Relaxed structures from a DFT study of the reaction O-H* + SiCl4 → O-SiCl3* + HCl (first ligand exchange) on Si(100)-(2×1), with one OH and one H on each dimer, and every OH on the same side of the row

They can include metastable forms, forms that only their symmetry keeps from distorting, and reference structures, such as a clean host or a free molecule. Many lattices were held, and may come from another functional. Learned potentials proposed many of the starting structures, and made any amorphous part.

A slab (4 Cl, 24 H, 4 O and 57 Si atoms), relaxed in r2SCAN+rVV10 with the first 32 atoms held:
89
Lattice="10.8715 0 0 0 10.8715 0 0 0 27.5" pbc="T T F"
H 0.806 0.806 6.005
H 6.239 0.804 6
H 1.912 1.912 6.005
H 7.35 1.914 6
H 3.524 3.524 6.005
H 8.957 3.522 6
H 4.63 4.63 6.005
H 10.068 4.632 6
H 0.804 6.239 6
H 6.242 6.242 6.005
H 7.348 7.348 6.005
H 1.914 7.35 6
H 3.522 8.957 6
H 8.959 8.959 6.005
H 4.632 10.068 6
H 10.066 10.066 6.005
Si 0 0 6.928
Si 5.436 0 6.928
Si 2.718 2.718 6.928
Si 8.154 2.718 6.928
Si 0 5.436 6.928
Si 5.436 5.436 6.928
Si 2.718 8.154 6.928
Si 8.154 8.154 6.928
Si 4.077 1.359 8.287
Si 9.513 1.359 8.287
Si 1.359 4.077 8.287
Si 6.795 4.077 8.287
Si 4.077 6.795 8.287
Si 9.513 6.795 8.287
Si 1.359 9.513 8.287
Si 6.795 9.513 8.287
Si 8.134 0.023 9.64
Si 5.456 2.704 9.643
Si 10.85 2.741 9.642
Si 8.18 5.404 9.639
Si 2.693 5.46 9.642
Si 0.029 8.132 9.642
Si 5.412 8.174 9.637
Si 2.728 10.853 9.646
Si 1.348 1.364 10.933
Si 4.074 4.086 10.924
Si 6.791 6.781 10.902
Si 9.523 9.517 10.914
Si 6.804 1.37 11.068
Si 9.523 4.075 11.083
Si 1.359 6.791 11.084
Si 4.063 9.504 11.066
Si 2.728 2.713 12.242
Si 5.434 5.444 12.245
Si 8.187 8.112 12.194
Si 10.859 0.007 12.264
Si 5.436 10.869 12.427
Si 8.166 2.721 12.482
Si 0.01 5.428 12.492
Si 2.721 8.141 12.485
Si 6.863 9.41 13.603
Si 4.033 1.415 13.701
Si 1.462 4.015 13.747
Si 6.737 4.156 13.709
Si 9.442 6.851 13.735
Si 1.287 9.575 13.723
Si 9.557 1.286 13.781
Si 4.147 6.723 13.757
Si 2.259 0.475 14.924
Si 0.556 2.184 14.919
Si 4.982 3.183 14.923
Si 7.626 5.954 14.938
Si 5.946 7.697 14.927
Si 10.347 8.672 14.918
Si 8.579 10.31 14.908
Si 3.293 4.886 14.991
H 2.634 0.135 16.327
H 5.356 2.803 16.317
H 7.958 5.575 16.34
H 10.691 8.369 16.335
O 5.559 8.259 16.436
O 7.861 10.494 16.406
O 0.222 2.658 16.523
O 3.056 5.151 16.601
H 6.139 8.97 16.741
H 0.155 4.475 16.788
H 2.292 5.679 16.869
Cl 0.001 5.733 17.086
H 8.427 10.771 17.137
Si 10.58 2.074 17.933
Cl 10.783 0.047 17.983
Cl 8.616 2.521 18.15
Cl 0.781 2.883 19.429

A slab (4 Cl, 24 H, 4 O and 57 Si atoms), relaxed in r2SCAN+rVV10 with the first 32 atoms held:
89
Lattice="10.8715 0 0 0 10.8715 0 0 0 27.5" pbc="T T F"
H 0.806 0.806 6.005
H 6.239 0.804 6
H 1.912 1.912 6.005
H 7.35 1.914 6
H 3.524 3.524 6.005
H 8.957 3.522 6
H 4.63 4.63 6.005
H 10.068 4.632 6
H 0.804 6.239 6
H 6.242 6.242 6.005
H 7.348 7.348 6.005
H 1.914 7.35 6
H 3.522 8.957 6
H 8.959 8.959 6.005
H 4.632 10.068 6
H 10.066 10.066 6.005
Si 0 0 6.928
Si 5.436 0 6.928
Si 2.718 2.718 6.928
Si 8.154 2.718 6.928
Si 0 5.436 6.928
Si 5.436 5.436 6.928
Si 2.718 8.154 6.928
Si 8.154 8.154 6.928
Si 4.077 1.359 8.287
Si 9.513 1.359 8.287
Si 1.359 4.077 8.287
Si 6.795 4.077 8.287
Si 4.077 6.795 8.287
Si 9.513 6.795 8.287
Si 1.359 9.513 8.287
Si 6.795 9.513 8.287
Si 8.137 0.024 9.645
Si 5.471 2.701 9.64
Si 10.846 2.739 9.642
Si 8.166 5.406 9.64
Si 2.695 5.463 9.642
Si 0.025 8.145 9.645
Si 5.411 8.173 9.643
Si 2.732 10.838 9.637
Si 1.338 1.333 10.912
Si 4.094 4.09 10.907
Si 6.781 6.779 10.919
Si 9.523 9.529 10.933
Si 6.813 1.371 11.08
Si 9.5 4.069 11.076
Si 1.361 6.806 11.077
Si 4.066 9.506 11.076
Si 2.765 2.662 12.163
Si 8.187 8.113 12.199
Si 10.852 0.026 12.302
Si 5.421 5.442 12.277
Si 10.859 5.441 12.444
Si 5.449 10.866 12.436
Si 8.163 2.722 12.516
Si 2.709 8.158 12.5
Si 1.455 3.97 13.566
Si 6.876 9.41 13.618
Si 4.037 1.416 13.696
Si 9.45 6.855 13.733
Si 6.73 4.163 13.75
Si 4.128 6.742 13.789
Si 1.277 9.586 13.757
Si 9.55 1.299 13.851
Si 2.279 0.486 14.945
Si 0.614 2.212 14.886
Si 4.935 3.21 14.931
Si 3.176 4.866 14.872
Si 5.956 7.698 14.944
Si 7.645 5.965 14.955
Si 10.354 8.65 14.964
Si 8.578 10.297 14.963
H 2.675 0.17 16.344
H 5.246 2.839 16.343
O 2.355 5.014 16.342
H 8.007 5.624 16.357
H 10.714 8.258 16.357
O 7.811 10.463 16.427
O 0.518 3.068 16.467
H 1.063 3.919 16.492
O 5.556 8.239 16.456
H 6.138 8.94 16.786
H 8.355 0.01 17.114
H 2.737 5.471 17.099
Cl 10.588 0.652 17.393
Cl 8.334 2.776 17.454
Si 10.352 2.856 17.884
Cl 10.421 4.993 18.126
Cl 0.172 2.483 19.779

A slab (4 Cl, 24 H, 4 O and 57 Si atoms), relaxed in r2SCAN+rVV10 with the first 32 atoms held:
89
Lattice="10.8715 0 0 0 10.8715 0 0 0 27.5" pbc="T T F"
H 0.806 0.806 6.005
H 6.239 0.804 6
H 1.912 1.912 6.005
H 7.35 1.914 6
H 3.524 3.524 6.005
H 8.957 3.522 6
H 4.63 4.63 6.005
H 10.068 4.632 6
H 0.804 6.239 6
H 6.242 6.242 6.005
H 7.348 7.348 6.005
H 1.914 7.35 6
H 3.522 8.957 6
H 8.959 8.959 6.005
H 4.632 10.068 6
H 10.066 10.066 6.005
Si 0 0 6.928
Si 5.436 0 6.928
Si 2.718 2.718 6.928
Si 8.154 2.718 6.928
Si 0 5.436 6.928
Si 5.436 5.436 6.928
Si 2.718 8.154 6.928
Si 8.154 8.154 6.928
Si 4.077 1.359 8.287
Si 9.513 1.359 8.287
Si 1.359 4.077 8.287
Si 6.795 4.077 8.287
Si 4.077 6.795 8.287
Si 9.513 6.795 8.287
Si 1.359 9.513 8.287
Si 6.795 9.513 8.287
Si 8.132 0.025 9.644
Si 5.466 2.699 9.64
Si 10.847 2.739 9.642
Si 8.17 5.407 9.641
Si 2.697 5.46 9.641
Si 0.023 8.142 9.643
Si 5.412 8.175 9.642
Si 2.733 10.845 9.642
Si 1.344 1.347 10.92
Si 4.09 4.085 10.912
Si 6.785 6.784 10.917
Si 9.52 9.527 10.926
Si 6.803 1.367 11.081
Si 9.503 4.067 11.077
Si 1.364 6.805 11.072
Si 4.072 9.51 11.074
Si 2.751 2.687 12.195
Si 8.175 8.128 12.207
Si 10.857 0.014 12.282
Si 5.432 5.436 12.263
Si -0.001 5.436 12.445
Si 5.439 -0.001 12.455
Si 8.16 2.712 12.506
Si 2.721 8.154 12.487
Si 1.445 3.986 13.623
Si 4.015 1.417 13.716
Si 6.728 4.149 13.742
Si 9.452 6.854 13.713
Si 6.87 9.419 13.653
Si 1.295 9.587 13.736
Si 9.57 1.296 13.815
Si 4.137 6.728 13.764
Si 2.22 0.512 14.943
Si 0.544 2.261 14.939
Si 4.924 3.216 14.931
Si 3.181 4.894 14.913
Si 7.654 5.955 14.936
Si 5.95 7.675 14.941
Si 10.376 8.643 14.93
Si 8.618 10.303 14.943
H 2.599 0.157 16.344
H 5.248 2.85 16.342
H 8.03 5.616 16.34
H 10.723 8.266 16.335
O 2.525 5.155 16.432
O 0.221 2.851 16.462
O 5.519 8.156 16.474
O 7.965 10.488 16.468
H 0.807 3.573 16.73
H 6.097 8.831 16.853
H 3.067 5.631 17.07
H 8.564 10.808 17.155
Cl 8.056 2.834 17.634
Cl 10.317 0.644 18.685
Si 9.347 2.383 19.115
Cl 10.667 3.879 19.438
Cl 8.3 2.087 20.823

A slab (4 Cl, 24 H, 4 O and 57 Si atoms), relaxed in r2SCAN+rVV10 with the first 32 atoms held:
89
Lattice="10.8715 0 0 0 10.8715 0 0 0 27.5" pbc="T T F"
H 0.806 0.806 6.005
H 6.239 0.804 6
H 1.912 1.912 6.005
H 7.35 1.914 6
H 3.524 3.524 6.005
H 8.957 3.522 6
H 4.63 4.63 6.005
H 10.068 4.632 6
H 0.804 6.239 6
H 6.242 6.242 6.005
H 7.348 7.348 6.005
H 1.914 7.35 6
H 3.522 8.957 6
H 8.959 8.959 6.005
H 4.632 10.068 6
H 10.066 10.066 6.005
Si 0 0 6.928
Si 5.436 0 6.928
Si 2.718 2.718 6.928
Si 8.154 2.718 6.928
Si 0 5.436 6.928
Si 5.436 5.436 6.928
Si 2.718 8.154 6.928
Si 8.154 8.154 6.928
Si 4.077 1.359 8.287
Si 9.513 1.359 8.287
Si 1.359 4.077 8.287
Si 6.795 4.077 8.287
Si 4.077 6.795 8.287
Si 9.513 6.795 8.287
Si 1.359 9.513 8.287
Si 6.795 9.513 8.287
Si 8.132 0.024 9.643
Si 5.465 2.699 9.64
Si 10.847 2.739 9.642
Si 8.171 5.407 9.641
Si 2.696 5.46 9.642
Si 0.024 8.14 9.642
Si 5.412 8.175 9.642
Si 2.732 10.846 9.642
Si 1.344 1.348 10.921
Si 4.088 4.084 10.914
Si 6.786 6.784 10.916
Si 9.519 9.525 10.924
Si 6.802 1.366 11.079
Si 9.505 4.068 11.078
Si 1.363 6.804 11.073
Si 4.071 9.51 11.075
Si 2.747 2.689 12.201
Si 8.176 8.126 12.209
Si 10.857 0.011 12.277
Si 5.433 5.436 12.26
Si 0.001 5.435 12.45
Si 5.438 -0.001 12.456
Si 8.159 2.712 12.501
Si 2.72 8.154 12.487
Si 1.442 3.986 13.636
Si 4.013 1.418 13.718
Si 6.728 4.149 13.738
Si 9.452 6.852 13.716
Si 6.868 9.417 13.653
Si 1.292 9.586 13.735
Si 9.566 1.291 13.804
Si 4.138 6.727 13.761
Si 2.218 0.511 14.942
Si 0.533 2.252 14.938
Si 4.925 3.218 14.93
Si 3.183 4.898 14.918
Si 7.654 5.949 14.938
Si 5.951 7.672 14.942
Si 10.373 8.645 14.931
Si 8.615 10.305 14.942
H 2.595 0.152 16.342
H 5.262 2.851 16.339
H 8.03 5.6 16.341
H 10.723 8.276 16.337
O 2.542 5.178 16.439
O 0.176 2.82 16.461
O 5.522 8.156 16.473
O 7.96 10.503 16.463
H 0.751 3.54 16.755
H 6.091 8.846 16.839
H 3.08 5.693 17.049
H 8.558 10.823 17.151
Cl 8.021 2.792 17.861
Cl 10.313 0.546 18.703
Si 9.386 2.276 19.25
Cl 10.743 3.745 19.533
Cl 8.439 1.936 21.008

A slab (4 Cl, 24 H, 4 O and 57 Si atoms), relaxed in r2SCAN+rVV10 with the first 32 atoms held:
89
Lattice="10.8715 0 0 0 10.8715 0 0 0 27.5" pbc="T T F"
H 0.806 0.806 6.005
H 6.239 0.804 6
H 1.912 1.912 6.005
H 7.35 1.914 6
H 3.524 3.524 6.005
H 8.957 3.522 6
H 4.63 4.63 6.005
H 10.068 4.632 6
H 0.804 6.239 6
H 6.242 6.242 6.005
H 7.348 7.348 6.005
H 1.914 7.35 6
H 3.522 8.957 6
H 8.959 8.959 6.005
H 4.632 10.068 6
H 10.066 10.066 6.005
Si 0 0 6.928
Si 5.436 0 6.928
Si 2.718 2.718 6.928
Si 8.154 2.718 6.928
Si 0 5.436 6.928
Si 5.436 5.436 6.928
Si 2.718 8.154 6.928
Si 8.154 8.154 6.928
Si 4.077 1.359 8.287
Si 9.513 1.359 8.287
Si 1.359 4.077 8.287
Si 6.795 4.077 8.287
Si 4.077 6.795 8.287
Si 9.513 6.795 8.287
Si 1.359 9.513 8.287
Si 6.795 9.513 8.287
Si 8.131 0.024 9.642
Si 5.46 2.698 9.641
Si 10.846 2.741 9.642
Si 8.173 5.413 9.642
Si 2.695 5.459 9.642
Si 0.023 8.134 9.641
Si 5.412 8.176 9.643
Si 2.737 10.849 9.642
Si 1.351 1.356 10.917
Si 4.08 4.08 10.916
Si 6.79 6.791 10.92
Si 9.514 9.516 10.917
Si 6.798 1.364 11.077
Si 9.508 4.076 11.079
Si 1.36 6.797 11.076
Si 4.074 9.511 11.077
Si 2.731 2.703 12.219
Si 5.439 5.428 12.249
Si 8.167 8.14 12.225
Si 0 10.867 12.248
Si 8.157 2.716 12.486
Si 0 5.436 12.467
Si 2.721 8.15 12.478
Si 5.442 10.87 12.465
Si 9.58 1.284 13.744
Si 4.013 1.422 13.713
Si 1.433 3.994 13.685
Si 6.729 4.145 13.739
Si 4.142 6.719 13.735
Si 9.448 6.861 13.723
Si 6.87 9.431 13.692
Si 1.292 9.577 13.727
Si 2.225 0.499 14.929
Si 0.52 2.215 14.931
Si 4.923 3.217 14.93
Si 3.197 4.915 14.934
Si 7.65 5.951 14.936
Si 5.935 7.662 14.938
Si 10.371 8.654 14.938
Si 8.638 10.349 14.944
H 2.593 0.142 16.332
H 5.257 2.837 16.334
H 8.022 5.611 16.34
H 10.735 8.28 16.339
O 0.074 2.653 16.474
O 2.621 5.256 16.463
O 5.444 8.093 16.47
O 8.059 10.68 16.471
H 0.613 3.348 16.873
H 5.989 8.76 16.904
H 8.551 0.449 16.998
H 3.161 5.844 17.002
Cl 7.821 2.953 17.871
Cl 10.312 5.042 18.585
Si 9.167 3.519 19.272
Cl 10.332 1.942 19.761
Cl 8.174 4.156 20.914

A slab (4 Cl, 24 H, 4 O and 57 Si atoms), relaxed in r2SCAN+rVV10 with the first 32 atoms held:
89
Lattice="10.8715 0 0 0 10.8715 0 0 0 27.5" pbc="T T F"
H 0.806 0.806 6.005
H 6.239 0.804 6
H 1.912 1.912 6.005
H 7.35 1.914 6
H 3.524 3.524 6.005
H 8.957 3.522 6
H 4.63 4.63 6.005
H 10.068 4.632 6
H 0.804 6.239 6
H 6.242 6.242 6.005
H 7.348 7.348 6.005
H 1.914 7.35 6
H 3.522 8.957 6
H 8.959 8.959 6.005
H 4.632 10.068 6
H 10.066 10.066 6.005
Si 0 0 6.928
Si 5.436 0 6.928
Si 2.718 2.718 6.928
Si 8.154 2.718 6.928
Si 0 5.436 6.928
Si 5.436 5.436 6.928
Si 2.718 8.154 6.928
Si 8.154 8.154 6.928
Si 4.077 1.359 8.287
Si 9.513 1.359 8.287
Si 1.359 4.077 8.287
Si 6.795 4.077 8.287
Si 4.077 6.795 8.287
Si 9.513 6.795 8.287
Si 1.359 9.513 8.287
Si 6.795 9.513 8.287
Si 8.133 0.025 9.64
Si 5.463 2.702 9.642
Si 10.846 2.74 9.643
Si 8.17 5.41 9.642
Si 2.697 5.458 9.64
Si 0.027 8.136 9.641
Si 5.413 8.174 9.643
Si 2.734 10.845 9.642
Si 1.348 1.351 10.921
Si 4.086 4.087 10.919
Si 6.785 6.784 10.921
Si 9.52 9.522 10.916
Si 6.807 1.37 11.074
Si 9.505 4.072 11.079
Si 1.362 6.794 11.074
Si 4.071 9.507 11.075
Si 2.742 2.697 12.208
Si 8.18 8.129 12.206
Si 10.862 0.006 12.266
Si 5.428 5.441 12.27
Si 5.448 0 12.445
Si 8.159 2.718 12.501
Si 10.87 5.431 12.46
Si 2.723 8.138 12.483
Si 6.877 9.425 13.646
Si 4.034 1.423 13.704
Si 1.447 3.995 13.662
Si 6.722 4.149 13.745
Si 9.447 6.854 13.721
Si 1.286 9.562 13.717
Si 9.581 1.298 13.789
Si 4.138 6.729 13.78
Si 2.251 0.471 14.897
Si 0.589 2.207 14.921
Si 4.921 3.218 14.942
Si 7.636 5.964 14.932
Si 5.949 7.698 14.945
Si 10.364 8.649 14.937
Si 8.62 10.332 14.929
Si 3.187 4.913 14.957
H 2.591 0.143 16.318
H 5.271 2.825 16.341
H 7.997 5.639 16.34
H 10.726 8.288 16.341
O 7.972 10.6 16.448
O 0.412 2.734 16.506
O 2.67 5.312 16.481
O 5.566 8.223 16.47
H 1.971 4.741 16.825
H 6.139 8.925 16.804
H 8.427 0.343 17.034
H 0.6 2.075 17.183
Cl 8.185 2.943 17.645
Cl 10.383 5.411 18.176
Si 9.405 3.846 18.988
Cl 10.739 2.484 19.698
Cl 8.284 4.502 20.534

A slab (4 Cl, 24 H, 4 O and 57 Si atoms), relaxed in r2SCAN+rVV10 with the first 32 atoms held:
89
Lattice="10.8715 0 0 0 10.8715 0 0 0 27.5" pbc="T T F"
H 0.806 0.806 6.006
H 6.239 0.804 6
H 1.912 1.912 6.006
H 7.35 1.914 6
H 3.524 3.524 6.006
H 8.957 3.522 6
H 4.63 4.63 6.006
H 10.068 4.632 6
H 0.804 6.239 6
H 6.242 6.242 6.006
H 7.348 7.348 6.006
H 1.914 7.35 6
H 3.522 8.957 6
H 8.959 8.959 6.006
H 4.632 10.068 6
H 10.066 10.066 6.006
Si 0 0 6.928
Si 5.436 0 6.928
Si 2.718 2.718 6.928
Si 8.154 2.718 6.928
Si 0 5.436 6.928
Si 5.436 5.436 6.928
Si 2.718 8.154 6.928
Si 8.154 8.154 6.928
Si 4.077 1.359 8.287
Si 9.513 1.359 8.287
Si 1.359 4.077 8.287
Si 6.795 4.077 8.287
Si 4.077 6.795 8.287
Si 9.513 6.795 8.287
Si 1.359 9.513 8.287
Si 6.795 9.513 8.287
Si 8.132 0.025 9.644
Si 5.465 2.699 9.64
Si 10.847 2.739 9.643
Si 8.172 5.407 9.641
Si 2.697 5.46 9.642
Si 0.025 8.14 9.643
Si 5.412 8.175 9.642
Si 2.732 10.847 9.643
Si 1.343 1.349 10.923
Si 4.088 4.083 10.913
Si 6.787 6.784 10.914
Si 9.52 9.526 10.923
Si 6.803 1.367 11.08
Si 9.505 4.068 11.079
Si 1.363 6.803 11.073
Si 4.072 9.511 11.074
Si 2.746 2.691 12.201
Si 8.177 8.126 12.204
Si 10.857 0.011 12.281
Si 5.434 5.436 12.259
Si 0.001 5.435 12.449
Si 5.438 0 12.454
Si 8.161 2.711 12.504
Si 2.721 8.154 12.486
Si 1.442 3.988 13.638
Si 6.87 9.418 13.647
Si 4.015 1.419 13.716
Si 6.729 4.148 13.74
Si 9.452 6.853 13.712
Si 1.295 9.585 13.736
Si 9.568 1.292 13.81
Si 4.14 6.729 13.758
Si 2.222 0.509 14.941
Si 0.54 2.253 14.942
Si 4.923 3.219 14.93
Si 3.184 4.901 14.917
Si 7.655 5.952 14.935
Si 5.954 7.675 14.937
Si 10.374 8.642 14.93
Si 8.614 10.3 14.941
H 2.6 0.153 16.342
H 5.254 2.851 16.34
H 8.034 5.613 16.339
H 10.72 8.272 16.337
O 2.546 5.185 16.438
O 0.194 2.818 16.469
O 5.529 8.163 16.469
O 7.953 10.484 16.462
H 0.763 3.545 16.759
H 6.095 8.859 16.829
H 3.08 5.713 17.041
H 8.543 10.812 17.151
Cl 8.006 2.806 17.667
Cl 10.249 0.596 18.719
Si 9.279 2.333 19.156
Cl 10.608 3.815 19.493
Cl 8.213 2.028 20.85

A slab (3 Cl, 23 H, 4 O and 57 Si atoms), relaxed in r2SCAN+rVV10 with the first 32 atoms held:
87
Lattice="10.8715 0 0 0 10.8715 0 0 0 27.5" pbc="T T F"
H 0.806 0.806 6.005
H 6.239 0.804 6
H 1.912 1.912 6.005
H 7.35 1.914 6
H 3.524 3.524 6.005
H 8.957 3.522 6
H 4.63 4.63 6.005
H 10.068 4.632 6
H 0.804 6.239 6
H 6.242 6.242 6.005
H 7.348 7.348 6.005
H 1.914 7.35 6
H 3.522 8.957 6
H 8.959 8.959 6.005
H 4.632 10.068 6
H 10.066 10.066 6.005
Si 0 0 6.928
Si 5.436 0 6.928
Si 2.718 2.718 6.928
Si 8.154 2.718 6.928
Si 0 5.436 6.928
Si 5.436 5.436 6.928
Si 2.718 8.154 6.928
Si 8.154 8.154 6.928
Si 4.077 1.359 8.287
Si 9.513 1.359 8.287
Si 1.359 4.077 8.287
Si 6.795 4.077 8.287
Si 4.077 6.795 8.287
Si 9.513 6.795 8.287
Si 1.359 9.513 8.287
Si 6.795 9.513 8.287
Si 8.131 0.025 9.641
Si 5.46 2.699 9.64
Si 10.848 2.738 9.645
Si 8.18 5.403 9.638
Si 2.696 5.459 9.642
Si 0.025 8.135 9.64
Si 5.412 8.176 9.64
Si 2.729 10.854 9.646
Si 1.346 1.358 10.937
Si 4.08 4.08 10.916
Si 6.793 6.782 10.902
Si 9.519 9.52 10.915
Si 6.799 1.367 11.075
Si 9.512 4.067 11.084
Si 1.36 6.797 11.075
Si 4.069 9.514 11.071
Si 2.733 2.711 12.233
Si 5.447 5.429 12.239
Si 8.175 8.124 12.198
Si 10.857 0 12.271
Si 5.434 0.004 12.453
Si 8.157 2.71 12.496
Si 0.005 5.43 12.468
Si 2.719 8.154 12.476
Si 6.866 9.416 13.639
Si 4.019 1.428 13.723
Si 1.448 4.014 13.708
Si 6.728 4.145 13.734
Si 4.151 6.722 13.716
Si 9.447 6.854 13.71
Si 1.29 9.575 13.736
Si 9.554 1.273 13.788
Si 2.231 0.495 14.936
Si 0.537 2.216 14.913
Si 4.932 3.224 14.944
Si 7.649 5.952 14.928
Si 5.944 7.668 14.916
Si 10.369 8.636 14.935
Si 8.604 10.289 14.942
Si 3.221 4.941 14.954
H 2.586 0.158 16.347
H 5.294 2.851 16.344
H 8.019 5.615 16.334
H 10.718 8.257 16.337
O 5.486 8.139 16.444
O 7.914 10.465 16.449
O 0.218 2.735 16.472
O 2.721 5.366 16.478
H 6.044 8.828 16.829
H 3.271 6.009 16.939
H 8.495 10.755 17.164
Cl 8.356 2.757 17.671
Si 10.346 2.403 17.839
Cl 10.58 0.414 18.28
Cl 0.244 3.501 19.339

A slab (3 Cl, 23 H, 4 O and 57 Si atoms), relaxed in r2SCAN+rVV10 with the first 32 atoms held:
87
Lattice="10.8715 0 0 0 10.8715 0 0 0 27.5" pbc="T T F"
H 0.806 0.806 6.005
H 6.239 0.804 6
H 1.912 1.912 6.005
H 7.35 1.914 6
H 3.524 3.524 6.005
H 8.957 3.522 6
H 4.63 4.63 6.005
H 10.068 4.632 6
H 0.804 6.239 6
H 6.242 6.242 6.005
H 7.348 7.348 6.005
H 1.914 7.35 6
H 3.522 8.957 6
H 8.959 8.959 6.005
H 4.632 10.068 6
H 10.066 10.066 6.005
Si 0 0 6.928
Si 5.436 0 6.928
Si 2.718 2.718 6.928
Si 8.154 2.718 6.928
Si 0 5.436 6.928
Si 5.436 5.436 6.928
Si 2.718 8.154 6.928
Si 8.154 8.154 6.928
Si 4.077 1.359 8.287
Si 9.513 1.359 8.287
Si 1.359 4.077 8.287
Si 6.795 4.077 8.287
Si 4.077 6.795 8.287
Si 9.513 6.795 8.287
Si 1.359 9.513 8.287
Si 6.795 9.513 8.287
Si 8.132 0.026 9.641
Si 5.461 2.703 9.641
Si 10.847 2.739 9.644
Si 8.173 5.405 9.639
Si 2.697 5.46 9.642
Si 0.028 8.136 9.64
Si 5.412 8.175 9.641
Si 2.731 10.847 9.644
Si 1.345 1.352 10.927
Si 4.087 4.09 10.921
Si 6.786 6.78 10.911
Si 9.523 9.523 10.913
Si 6.8 1.37 11.075
Si 9.506 4.067 11.08
Si 1.364 6.8 11.076
Si 4.068 9.508 11.075
Si 2.743 2.699 12.211
Si 8.183 8.122 12.19
Si 10.858 0.004 12.274
Si 5.435 5.443 12.267
Si 5.438 0.002 12.446
Si 8.153 2.716 12.501
Si 0 5.432 12.455
Si 2.723 8.147 12.491
Si 6.874 9.413 13.62
Si 4.024 1.425 13.715
Si 1.454 4.009 13.661
Si 6.725 4.152 13.746
Si 9.447 6.852 13.71
Si 1.289 9.575 13.735
Si 9.553 1.28 13.794
Si 4.148 6.733 13.774
Si 2.235 0.495 14.929
Si 0.554 2.225 14.887
Si 4.925 3.219 14.944
Si 7.649 5.96 14.937
Si 5.961 7.697 14.944
Si 10.369 8.637 14.934
Si 8.602 10.288 14.933
Si 3.202 4.925 14.957
H 2.585 0.171 16.343
H 5.277 2.837 16.345
H 8.036 5.626 16.339
H 10.715 8.263 16.338
O 7.904 10.463 16.441
O 0.288 2.796 16.454
O 2.729 5.382 16.478
O 5.598 8.254 16.459
H 6.18 8.967 16.758
H 2.122 4.788 16.933
H 8.48 10.755 17.158
Cl 8.369 2.789 17.546
Si 10.35 2.451 17.786
Cl 10.592 0.474 18.255
Cl 0.202 3.588 19.289

A slab (3 Cl, 23 H, 4 O and 57 Si atoms), relaxed in r2SCAN+rVV10 with the first 32 atoms held:
87
Lattice="10.8715 0 0 0 10.8715 0 0 0 27.5" pbc="T T F"
H 0.806 0.806 6.005
H 6.239 0.804 6
H 1.912 1.912 6.005
H 7.35 1.914 6
H 3.524 3.524 6.005
H 8.957 3.522 6
H 4.63 4.63 6.005
H 10.068 4.632 6
H 0.804 6.239 6
H 6.242 6.242 6.005
H 7.348 7.348 6.005
H 1.914 7.35 6
H 3.522 8.957 6
H 8.959 8.959 6.005
H 4.632 10.068 6
H 10.066 10.066 6.005
Si 0 0 6.928
Si 5.436 0 6.928
Si 2.718 2.718 6.928
Si 8.154 2.718 6.928
Si 0 5.436 6.928
Si 5.436 5.436 6.928
Si 2.718 8.154 6.928
Si 8.154 8.154 6.928
Si 4.077 1.359 8.287
Si 9.513 1.359 8.287
Si 1.359 4.077 8.287
Si 6.795 4.077 8.287
Si 4.077 6.795 8.287
Si 9.513 6.795 8.287
Si 1.359 9.513 8.287
Si 6.795 9.513 8.287
Si 8.132 0.024 9.639
Si 5.456 2.703 9.642
Si 10.849 2.74 9.644
Si 8.176 5.408 9.641
Si 2.693 5.458 9.642
Si 0.027 8.131 9.639
Si 5.413 8.175 9.641
Si 2.734 10.85 9.644
Si 1.352 1.359 10.926
Si 4.075 4.084 10.923
Si 6.79 6.785 10.913
Si 9.517 9.514 10.91
Si 6.8 1.37 11.069
Si 9.516 4.075 11.081
Si 1.357 6.791 11.079
Si 4.07 9.507 11.072
Si 2.727 2.71 12.237
Si 5.432 5.439 12.25
Si 8.178 8.127 12.208
Si 10.865 10.867 12.249
Si 5.442 0.001 12.443
Si 8.158 2.72 12.483
Si 0.003 5.43 12.483
Si 2.72 8.139 12.477
Si 6.874 9.427 13.643
Si 4.028 1.419 13.709
Si 1.446 4.009 13.727
Si 6.729 4.153 13.725
Si 9.441 6.856 13.733
Si 1.287 9.566 13.716
Si 9.57 1.283 13.752
Si 4.14 6.722 13.752
Si 2.248 0.47 14.915
Si 0.555 2.175 14.908
Si 4.956 3.199 14.935
Si 7.617 5.968 14.931
Si 5.932 7.7 14.928
Si 10.36 8.66 14.934
Si 8.613 10.338 14.93
Si 3.252 4.896 14.978
H 2.587 0.13 16.328
H 5.32 2.821 16.333
H 7.936 5.63 16.344
H 10.727 8.305 16.34
O 5.51 8.212 16.446
O 7.989 10.615 16.449
O 0.239 2.518 16.515
O 2.938 5.17 16.578
H 2.124 5.629 16.812
H 6.079 8.899 16.817
H 8.325 0.494 16.951
Cl 10.6 5.32 17.461
Cl 8.386 2.885 17.643
Si 10.384 3.306 17.685
Cl 0.26 2.755 19.472
